Relaxed structures from a DFT study of CH2 adsorbed on Al-terminated RuAl(100) precovered with 7.4 CH3 per nm²

They can include metastable forms and reference structures, such as a clean host or a free molecule. Learned potentials proposed many of the starting structures, and made any amorphous part.

A slab (Al48C9H26Ru36), relaxed in rev-vdW-DF2 with the first 48 atoms held:
119
Lattice="10.7907 0 0 -4.1503 9.9606 0 0 0 25" pbc="T T F"
Al 0 0 6
Al 4.15 0.83 6
Al 8.3 1.66 6
Al 1.66 2.49 6
Al 5.81 3.32 6
Al -0.83 4.15 6
Al 3.32 4.98 6
Al 7.471 5.81 6
Al 0.83 6.64 6
Al 4.98 7.471 6
Al -1.66 8.3 6
Al 2.49 9.131 6
Ru 2.075 0.415 7.496
Ru 6.225 1.245 7.496
Ru -0.415 2.075 7.496
Ru 3.735 2.905 7.496
Ru 7.886 3.735 7.496
Ru 1.245 4.565 7.496
Ru 5.395 5.395 7.496
Ru -1.245 6.225 7.496
Ru 2.905 7.056 7.496
Ru 7.055 7.886 7.496
Ru 0.415 8.716 7.496
Ru 4.565 9.546 7.496
Al 0 0 8.993
Al 4.15 0.83 8.993
Al 8.3 1.66 8.993
Al 1.66 2.49 8.993
Al 5.81 3.32 8.993
Al -0.83 4.15 8.993
Al 3.32 4.98 8.993
Al 7.471 5.81 8.993
Al 0.83 6.64 8.993
Al 4.98 7.471 8.993
Al -1.66 8.3 8.993
Al 2.49 9.131 8.993
Ru 2.075 0.415 10.489
Ru 6.225 1.245 10.489
Ru -0.415 2.075 10.489
Ru 3.735 2.905 10.489
Ru 7.886 3.735 10.489
Ru 1.245 4.565 10.489
Ru 5.395 5.395 10.489
Ru -1.245 6.225 10.489
Ru 2.905 7.056 10.489
Ru 7.055 7.886 10.489
Ru 0.415 8.716 10.489
Ru 4.565 9.546 10.489
Al 4.161 0.811 12.004
Al 8.287 1.683 11.993
Al 1.656 2.502 11.976
Al 5.792 3.288 11.987
Al -0.852 4.121 11.958
Al 3.321 4.99 12.002
Al 7.486 5.805 11.959
Al 0.873 6.654 12.003
Al 4.942 7.489 12.002
Al -1.643 8.329 11.961
Al 2.517 9.117 12.026
Al 6.64 9.944 11.976
Ru 5.452 5.376 13.431
Ru -1.237 6.228 13.442
Ru 2.044 0.475 13.51
Ru -0.399 2.01 13.509
Ru 3.719 2.852 13.516
Ru 7.815 3.75 13.512
Ru 1.219 4.565 13.468
Ru 7.05 7.862 13.462
Ru 0.467 8.712 13.523
Ru 4.575 9.631 13.528
Ru 6.231 1.249 13.559
Ru 2.926 7.037 13.658
Al -0.864 4.121 14.692
Al -1.655 8.326 14.688
Al 3.269 4.861 14.826
Al 5.047 7.591 14.848
Al 7.533 5.847 15.03
Al 4.12 0.785 15.066
Al 8.32 1.744 15.086
Al 1.619 2.54 15.08
Al 5.75 3.296 15.055
Al 0.752 6.601 15.051
Al 2.531 9.205 15.089
Al -4.121 9.9 15.081
C 3.744 6.493 15.898
H 4.586 5.897 16.314
H 3.138 6.881 16.717
C 3.796 0.449 17.011
C 8.618 2.192 17.015
C 5.499 3.459 17.038
C 7.677 6.117 17.01
C 0.492 6.401 17.026
C 1.53 2.843 17.057
C 2.663 9.26 17.083
C 6.64 9.523 17.05
H 2.717 0.492 17.214
H 9.681 2.441 17.17
H -0.291 5.646 17.214
H -2.433 6.959 17.224
H 8.03 3.075 17.3
H 4.434 3.547 17.301
H 0.836 3.664 17.296
H 5.946 8.697 17.29
H -0.007 9.399 17.274
H 3.705 9.121 17.412
H -3.164 9.206 17.426
H 6.478 0.278 17.455
H 5.878 2.56 17.547
H 2.508 3.131 17.475
H 6.018 4.32 17.478
H 8.085 5.241 17.539
H 6.716 6.371 17.488
H 0.136 7.328 17.504
H 1.199 1.96 17.623
H 1.386 6.069 17.575
H 2.05 8.498 17.585
H 10.467 0.422 17.653
H 4.282 1.149 17.704
H 8.372 1.39 17.726

A slab (Al48C9H26Ru36), relaxed in rev-vdW-DF2 with the first 48 atoms held:
119
Lattice="10.7907 0 0 -4.1503 9.9606 0 0 0 25" pbc="T T F"
Al 0 0 6
Al 4.15 0.83 6
Al 8.3 1.66 6
Al 1.66 2.49 6
Al 5.81 3.32 6
Al -0.83 4.15 6
Al 3.32 4.98 6
Al 7.471 5.81 6
Al 0.83 6.64 6
Al 4.98 7.471 6
Al -1.66 8.3 6
Al 2.49 9.131 6
Ru 2.075 0.415 7.496
Ru 6.225 1.245 7.496
Ru -0.415 2.075 7.496
Ru 3.735 2.905 7.496
Ru 7.886 3.735 7.496
Ru 1.245 4.565 7.496
Ru 5.395 5.395 7.496
Ru -1.245 6.225 7.496
Ru 2.905 7.056 7.496
Ru 7.055 7.886 7.496
Ru 0.415 8.716 7.496
Ru 4.565 9.546 7.496
Al 0 0 8.993
Al 4.15 0.83 8.993
Al 8.3 1.66 8.993
Al 1.66 2.49 8.993
Al 5.81 3.32 8.993
Al -0.83 4.15 8.993
Al 3.32 4.98 8.993
Al 7.471 5.81 8.993
Al 0.83 6.64 8.993
Al 4.98 7.471 8.993
Al -1.66 8.3 8.993
Al 2.49 9.131 8.993
Ru 2.075 0.415 10.489
Ru 6.225 1.245 10.489
Ru -0.415 2.075 10.489
Ru 3.735 2.905 10.489
Ru 7.886 3.735 10.489
Ru 1.245 4.565 10.489
Ru 5.395 5.395 10.489
Ru -1.245 6.225 10.489
Ru 2.905 7.056 10.489
Ru 7.055 7.886 10.489
Ru 0.415 8.716 10.489
Ru 4.565 9.546 10.489
Al 4.165 0.807 12
Al 8.289 1.682 11.994
Al 1.653 2.503 11.973
Al 5.792 3.289 11.984
Al -0.856 4.12 11.959
Al 3.321 4.992 12.001
Al 7.488 5.805 11.961
Al 0.872 6.654 12
Al 4.943 7.491 12.004
Al -1.645 8.327 11.961
Al 2.521 9.12 12.028
Al 6.641 9.944 11.977
Ru 5.452 5.377 13.428
Ru -1.237 6.226 13.447
Ru 2.05 0.479 13.504
Ru -0.397 2.011 13.515
Ru 3.718 2.846 13.508
Ru 7.807 3.745 13.517
Ru 1.216 4.567 13.463
Ru 7.049 7.862 13.47
Ru 0.47 8.707 13.519
Ru 4.582 9.632 13.533
Ru 6.228 1.253 13.56
Ru 2.926 7.039 13.658
Al -0.867 4.119 14.695
Al -1.653 8.328 14.685
Al 3.27 4.859 14.816
Al 5.046 7.593 14.851
Al 7.531 5.839 15.035
Al 4.123 0.775 15.063
Al 8.319 1.746 15.089
Al 1.627 2.55 15.078
Al 5.737 3.299 15.059
Al 0.753 6.6 15.054
Al 2.537 9.21 15.088
Al -4.103 9.911 15.084
C 3.739 6.491 15.89
H 4.583 5.898 16.306
H 3.134 6.877 16.71
C 3.803 0.369 16.997
C 8.567 2.126 17.039
C 1.582 2.944 17.042
C 5.378 3.47 17.028
C 7.661 6.039 17.021
C 0.49 6.404 17.03
C 2.696 9.272 17.08
C 6.784 9.607 17.062
H 2.722 0.257 17.165
H 9.25 2.987 17.17
H 4.305 3.615 17.236
H -0.189 5.556 17.227
H 2.019 3.934 17.259
H -2.378 6.805 17.277
H -3.193 8.912 17.323
H 0.129 9.377 17.264
H 0.543 2.989 17.408
H 3.739 9.112 17.395
H 6.54 0.295 17.461
H 7.632 2.401 17.544
H 5.661 2.542 17.545
H 5.925 4.29 17.51
H 7.975 5.108 17.52
H 6.716 6.362 17.49
H 0.006 7.291 17.472
H 5.857 9.152 17.451
H 0.311 0.573 17.632
H 9.01 1.287 17.592
H 1.404 6.21 17.611
H 2.08 8.52 17.593
H 4.164 1.125 17.709
H 2.115 2.214 17.665

A slab (Al48C9H26Ru36), relaxed in rev-vdW-DF2 with the first 48 atoms held:
119
Lattice="10.7907 0 0 -4.1503 9.9606 0 0 0 25" pbc="T T F"
Al 0 0 6
Al 4.15 0.83 6
Al 8.3 1.66 6
Al 1.66 2.49 6
Al 5.81 3.32 6
Al -0.83 4.15 6
Al 3.32 4.98 6
Al 7.471 5.81 6
Al 0.83 6.64 6
Al 4.98 7.471 6
Al -1.66 8.3 6
Al 2.49 9.131 6
Ru 2.075 0.415 7.496
Ru 6.225 1.245 7.496
Ru -0.415 2.075 7.496
Ru 3.735 2.905 7.496
Ru 7.886 3.735 7.496
Ru 1.245 4.565 7.496
Ru 5.395 5.395 7.496
Ru -1.245 6.225 7.496
Ru 2.905 7.056 7.496
Ru 7.055 7.886 7.496
Ru 0.415 8.716 7.496
Ru 4.565 9.546 7.496
Al 0 0 8.993
Al 4.15 0.83 8.993
Al 8.3 1.66 8.993
Al 1.66 2.49 8.993
Al 5.81 3.32 8.993
Al -0.83 4.15 8.993
Al 3.32 4.98 8.993
Al 7.471 5.81 8.993
Al 0.83 6.64 8.993
Al 4.98 7.471 8.993
Al -1.66 8.3 8.993
Al 2.49 9.131 8.993
Ru 2.075 0.415 10.489
Ru 6.225 1.245 10.489
Ru -0.415 2.075 10.489
Ru 3.735 2.905 10.489
Ru 7.886 3.735 10.489
Ru 1.245 4.565 10.489
Ru 5.395 5.395 10.489
Ru -1.245 6.225 10.489
Ru 2.905 7.056 10.489
Ru 7.055 7.886 10.489
Ru 0.415 8.716 10.489
Ru 4.565 9.546 10.489
Al 4.175 0.841 11.999
Al 8.299 1.658 11.983
Al 1.653 2.458 11.972
Al 5.809 3.315 11.984
Al -0.815 4.172 11.971
Al 3.343 4.984 11.974
Al 7.444 5.792 11.972
Al 0.836 6.65 12.013
Al 4.981 7.498 11.999
Al -1.666 8.323 11.974
Al 2.469 9.099 12.006
Al 6.636 9.958 11.984
Ru 1.303 4.522 13.439
Ru -1.307 6.262 13.439
Ru 2.13 0.418 13.508
Ru 6.259 1.196 13.526
Ru -0.437 2.135 13.5
Ru 3.673 2.911 13.52
Ru 7.95 3.738 13.5
Ru 5.377 5.447 13.508
Ru 2.924 7.022 13.544
Ru 7.085 7.83 13.52
Ru 0.376 8.72 13.544
Ru 4.507 9.558 13.525
Al -0.002 0.005 14.69
Al 5.816 3.321 14.69
Al 0.807 6.605 14.929
Al -0.765 4.247 14.966
Al 4.201 0.888 15.075
Al 8.314 1.68 15.096
Al 1.605 2.394 15.068
Al 3.371 4.973 15.085
Al 7.403 5.722 15.068
Al 5.014 7.541 15.075
Al -1.687 8.344 15.085
Al 2.435 9.047 15.09
C 0.03 5.439 16.366
C 4.443 1.299 17.017
C 1.187 2.105 17.011
H 0.806 4.977 16.991
C 7.294 5.226 17.011
H -0.693 5.977 16.992
C 5.3 7.925 17.016
H 0.611 1.165 17.118
C 8.417 1.836 17.082
H 6.667 4.319 17.115
C 3.404 4.914 17.079
C -1.753 8.349 17.079
C 2.233 8.744 17.055
H 4.142 2.34 17.208
H 6.377 8.043 17.209
H 5.504 1.209 17.282
H 2.643 7.763 17.331
H 1.17 8.748 17.333
H 4.813 8.875 17.277
H 8.999 2.726 17.373
H 0.55 2.895 17.433
H 4.439 4.802 17.44
H 8.271 4.963 17.442
H -2.254 9.262 17.442
H 2.822 4.077 17.488
H 3.002 5.834 17.529
H -2.304 7.489 17.486
H -0.75 8.328 17.529
H 8.912 0.97 17.55
H 7.427 1.94 17.552
H 6.837 5.993 17.649
H 3.878 0.657 17.708
H 2.07 2.001 17.655
H 4.919 7.162 17.71
H 2.736 9.496 17.68

A slab (Al48C9H26Ru36), relaxed in rev-vdW-DF2 with the first 48 atoms held:
119
Lattice="10.7907 0 0 -4.1503 9.9606 0 0 0 25" pbc="T T F"
Al 0 0 6
Al 4.15 0.83 6
Al 8.3 1.66 6
Al 1.66 2.49 6
Al 5.81 3.32 6
Al -0.83 4.15 6
Al 3.32 4.98 6
Al 7.471 5.81 6
Al 0.83 6.64 6
Al 4.98 7.471 6
Al -1.66 8.3 6
Al 2.49 9.131 6
Ru 2.075 0.415 7.496
Ru 6.225 1.245 7.496
Ru -0.415 2.075 7.496
Ru 3.735 2.905 7.496
Ru 7.886 3.735 7.496
Ru 1.245 4.565 7.496
Ru 5.395 5.395 7.496
Ru -1.245 6.225 7.496
Ru 2.905 7.056 7.496
Ru 7.055 7.886 7.496
Ru 0.415 8.716 7.496
Ru 4.565 9.546 7.496
Al 0 0 8.993
Al 4.15 0.83 8.993
Al 8.3 1.66 8.993
Al 1.66 2.49 8.993
Al 5.81 3.32 8.993
Al -0.83 4.15 8.993
Al 3.32 4.98 8.993
Al 7.471 5.81 8.993
Al 0.83 6.64 8.993
Al 4.98 7.471 8.993
Al -1.66 8.3 8.993
Al 2.49 9.131 8.993
Ru 2.075 0.415 10.489
Ru 6.225 1.245 10.489
Ru -0.415 2.075 10.489
Ru 3.735 2.905 10.489
Ru 7.886 3.735 10.489
Ru 1.245 4.565 10.489
Ru 5.395 5.395 10.489
Ru -1.245 6.225 10.489
Ru 2.905 7.056 10.489
Ru 7.055 7.886 10.489
Ru 0.415 8.716 10.489
Ru 4.565 9.546 10.489
Al 4.168 0.853 11.985
Al 8.291 1.648 11.974
Al 1.635 2.513 12.008
Al 5.788 3.316 11.972
Al -0.795 4.161 11.988
Al 3.286 4.975 12.009
Al 7.45 5.794 11.965
Al 0.853 6.635 12.017
Al 5.005 7.498 11.976
Al -1.66 8.319 11.972
Al 2.478 9.109 11.992
Al 6.646 9.937 11.971
Ru -1.296 6.259 13.434
Ru 2.127 0.419 13.5
Ru 6.252 1.2 13.518
Ru -0.444 2.053 13.47
Ru 3.675 2.906 13.516
Ru 7.897 3.723 13.456
Ru 5.376 5.452 13.502
Ru 2.996 7.058 13.519
Ru 7.099 7.819 13.51
Ru 0.388 8.759 13.518
Ru 4.518 9.551 13.519
Ru 1.23 4.583 13.658
Al 5.798 3.32 14.685
Al -4.137 9.929 14.697
Al -0.9 4.072 14.846
Al 0.907 6.757 14.822
Al 7.434 5.714 15.041
Al 4.194 0.891 15.069
Al 8.293 1.662 15.072
Al 1.587 2.387 15.056
Al 3.391 4.987 15.081
Al 5.058 7.547 15.084
Al -1.658 8.323 15.059
Al 2.462 9.086 15.077
C 0.441 5.115 15.905
H -0.359 5.759 16.333
H 1.056 4.724 16.718
C 4.401 1.276 17.019
C 1.202 2.08 17.002
C 7.428 5.247 16.997
C 5.379 7.944 17.02
C 2.287 8.75 17.043
C 8.393 1.83 17.062
H 6.887 4.294 17.142
C 3.518 4.946 17.073
C -1.619 8.225 17.056
H 0.982 1.006 17.152
H 4.141 2.329 17.208
H 6.46 8.056 17.198
H 5.449 1.139 17.319
H 0.309 2.627 17.337
H 2.69 7.761 17.302
H 4.901 8.898 17.284
H 8.892 2.763 17.37
H 4.573 4.877 17.384
H 8.44 5.078 17.405
H -0.592 8.162 17.448
H 1.234 8.774 17.352
H 8.965 1.006 17.518
H 7.399 1.841 17.536
H 2.992 4.09 17.519
H 3.103 5.852 17.538
H -2.166 7.359 17.451
H -2.071 9.124 17.504
H 6.938 5.992 17.637
H 3.785 0.659 17.688
H 2.019 2.317 17.697
H 5.005 7.19 17.728
H 2.819 9.484 17.667

A slab (Al48C9H26Ru36), relaxed in rev-vdW-DF2 with the first 48 atoms held:
119
Lattice="10.7907 0 0 -4.1503 9.9606 0 0 0 25" pbc="T T F"
Al 0 0 6
Al 4.15 0.83 6
Al 8.3 1.66 6
Al 1.66 2.49 6
Al 5.81 3.32 6
Al -0.83 4.15 6
Al 3.32 4.98 6
Al 7.471 5.81 6
Al 0.83 6.64 6
Al 4.98 7.471 6
Al -1.66 8.3 6
Al 2.49 9.131 6
Ru 2.075 0.415 7.496
Ru 6.225 1.245 7.496
Ru -0.415 2.075 7.496
Ru 3.735 2.905 7.496
Ru 7.886 3.735 7.496
Ru 1.245 4.565 7.496
Ru 5.395 5.395 7.496
Ru -1.245 6.225 7.496
Ru 2.905 7.056 7.496
Ru 7.055 7.886 7.496
Ru 0.415 8.716 7.496
Ru 4.565 9.546 7.496
Al 0 0 8.993
Al 4.15 0.83 8.993
Al 8.3 1.66 8.993
Al 1.66 2.49 8.993
Al 5.81 3.32 8.993
Al -0.83 4.15 8.993
Al 3.32 4.98 8.993
Al 7.471 5.81 8.993
Al 0.83 6.64 8.993
Al 4.98 7.471 8.993
Al -1.66 8.3 8.993
Al 2.49 9.131 8.993
Ru 2.075 0.415 10.489
Ru 6.225 1.245 10.489
Ru -0.415 2.075 10.489
Ru 3.735 2.905 10.489
Ru 7.886 3.735 10.489
Ru 1.245 4.565 10.489
Ru 5.395 5.395 10.489
Ru -1.245 6.225 10.489
Ru 2.905 7.056 10.489
Ru 7.055 7.886 10.489
Ru 0.415 8.716 10.489
Ru 4.565 9.546 10.489
Al 0.007 0.021 11.944
Al 4.186 0.869 11.996
Al 8.277 1.643 12
Al 1.669 2.504 12.003
Al 5.823 3.296 12.021
Al -0.828 4.178 11.991
Al 3.289 4.98 11.983
Al 7.474 5.786 11.976
Al 0.849 6.62 11.997
Al 4.973 7.454 11.973
Al -1.68 8.281 11.963
Al 2.479 9.137 11.995
Ru 0.359 8.693 13.426
Ru 2.107 0.4 13.459
Ru -0.416 2.14 13.493
Ru 3.729 2.968 13.526
Ru 7.921 3.684 13.52
Ru 5.341 5.394 13.506
Ru -1.201 6.257 13.527
Ru 2.931 7.02 13.523
Ru 7.04 7.881 13.461
Ru 4.585 9.519 13.454
Ru 6.227 1.231 13.642
Ru 1.22 4.557 13.57
Al 0.016 0.031 14.683
Al 7.471 5.792 14.7
Al 2.555 9.059 14.804
Al 4.05 0.924 14.861
Al -1.734 8.305 15.041
Al 8.395 1.59 15.059
Al 1.637 2.447 15.055
Al 5.833 3.397 15.056
Al -0.849 4.208 15.098
Al 3.262 4.964 15.107
Al 0.87 6.69 15.056
Al 5.012 7.47 15.059
C 5.704 0.521 15.877
H 1.123 9.56 16.325
H 6.139 1.12 16.678
C 8.613 1.17 17.008
C 1.64 1.971 17.005
C 6.109 3.661 17.017
C 1.034 7.168 17.005
C 5.183 7.624 17.046
C -1.967 8.395 17.024
C -0.992 4.356 17.085
C 3.143 4.804 17.091
H 8.297 0.135 17.205
H 1.064 1.047 17.187
H 9.672 1.249 17.306
H 7.178 3.603 17.262
H 5.771 4.673 17.284
H 2.091 7.297 17.282
H 0.505 8.094 17.268
H 5.736 8.535 17.322
H -3.003 8.673 17.275
H 2.662 1.766 17.373
H 3.563 3.846 17.419
H 2.094 4.826 17.412
H -1.603 5.231 17.364
H -1.448 3.474 17.549
H 5.73 6.776 17.489
H -1.774 7.425 17.51
H -1.318 9.139 17.514
H -0.008 4.49 17.555
H 3.669 5.601 17.631
H 4.21 7.684 17.559
H 8.043 1.812 17.695
H 1.217 2.749 17.655
H 5.572 2.966 17.682
H 0.622 6.395 17.667

A slab (Al48C8H24Ru36), relaxed in rev-vdW-DF2 with the first 48 atoms held:
116
Lattice="10.7907 0 0 -4.1503 9.9606 0 0 0 25" pbc="T T F"
Al 0 0 6
Al 4.15 0.83 6
Al 8.3 1.66 6
Al 1.66 2.49 6
Al 5.81 3.32 6
Al -0.83 4.15 6
Al 3.32 4.98 6
Al 7.471 5.81 6
Al 0.83 6.64 6
Al 4.98 7.471 6
Al -1.66 8.3 6
Al 2.49 9.131 6
Ru 2.075 0.415 7.496
Ru 6.225 1.245 7.496
Ru -0.415 2.075 7.496
Ru 3.735 2.905 7.496
Ru 7.886 3.735 7.496
Ru 1.245 4.565 7.496
Ru 5.395 5.395 7.496
Ru -1.245 6.225 7.496
Ru 2.905 7.056 7.496
Ru 7.055 7.886 7.496
Ru 0.415 8.716 7.496
Ru 4.565 9.546 7.496
Al 0 0 8.993
Al 4.15 0.83 8.993
Al 8.3 1.66 8.993
Al 1.66 2.49 8.993
Al 5.81 3.32 8.993
Al -0.83 4.15 8.993
Al 3.32 4.98 8.993
Al 7.471 5.81 8.993
Al 0.83 6.64 8.993
Al 4.98 7.471 8.993
Al -1.66 8.3 8.993
Al 2.49 9.131 8.993
Ru 2.075 0.415 10.489
Ru 6.225 1.245 10.489
Ru -0.415 2.075 10.489
Ru 3.735 2.905 10.489
Ru 7.886 3.735 10.489
Ru 1.245 4.565 10.489
Ru 5.395 5.395 10.489
Ru -1.245 6.225 10.489
Ru 2.905 7.056 10.489
Ru 7.055 7.886 10.489
Ru 0.415 8.716 10.489
Ru 4.565 9.546 10.489
Al 4.167 0.813 12.008
Al 8.284 1.677 12.008
Al 1.648 2.499 11.986
Al 5.789 3.293 12.005
Al -0.849 4.121 11.972
Al 3.336 4.968 11.968
Al 7.482 5.805 11.973
Al 0.819 6.646 11.973
Al 4.964 7.483 11.968
Al -1.642 8.329 11.972
Al 2.511 9.158 12.005
Al -4.138 9.952 11.986
Ru 2.07 0.485 13.536
Ru -0.409 2.005 13.536
Ru 3.715 2.844 13.531
Ru 7.815 3.742 13.53
Ru 1.241 4.577 13.473
Ru 5.446 5.39 13.493
Ru -1.245 6.225 13.472
Ru 2.855 7.061 13.494
Ru 7.059 7.874 13.473
Ru 0.486 8.709 13.53
Ru 4.586 9.607 13.531
Ru 6.225 1.245 13.596
Al -0.854 4.12 14.703
Al 3.34 4.971 14.713
Al 4.961 7.48 14.713
Al -1.636 8.331 14.703
Al 4.156 0.765 15.103
Al 8.295 1.725 15.103
Al 1.62 2.557 15.093
Al 5.732 3.331 15.092
Al 7.518 5.84 15.064
Al 0.782 6.611 15.064
Al 2.568 9.12 15.092
Al -4.11 9.894 15.093
C 5.349 3.689 17.029
C 7.67 6.047 17.044
C 0.629 6.404 17.044
C 2.95 8.763 17.03
C 4.095 0.494 17.083
C 8.357 1.997 17.083
C 1.467 2.888 17.059
H 4.845 4.67 17.129
H 3.458 7.783 17.13
C -3.957 9.564 17.059
H 8.645 3.036 17.32
H 0.479 3.314 17.31
H -0.075 5.594 17.298
H -2.415 6.857 17.298
H -2.971 9.135 17.31
H -0.343 9.415 17.32
H 2.22 3.614 17.41
H 6.078 8.841 17.411
H 4.677 2.934 17.458
H 8.045 5.136 17.537
H 1.591 6.155 17.521
H 6.708 6.298 17.521
H 0.253 7.315 17.537
H 3.62 9.519 17.46
H 5.075 0.666 17.552
H 3.369 1.151 17.58
H 9.083 1.34 17.58
H 7.377 1.825 17.553
H 0.086 0.511 17.668
H 1.578 1.982 17.669
H 6.244 3.741 17.665
H 2.056 8.708 17.665
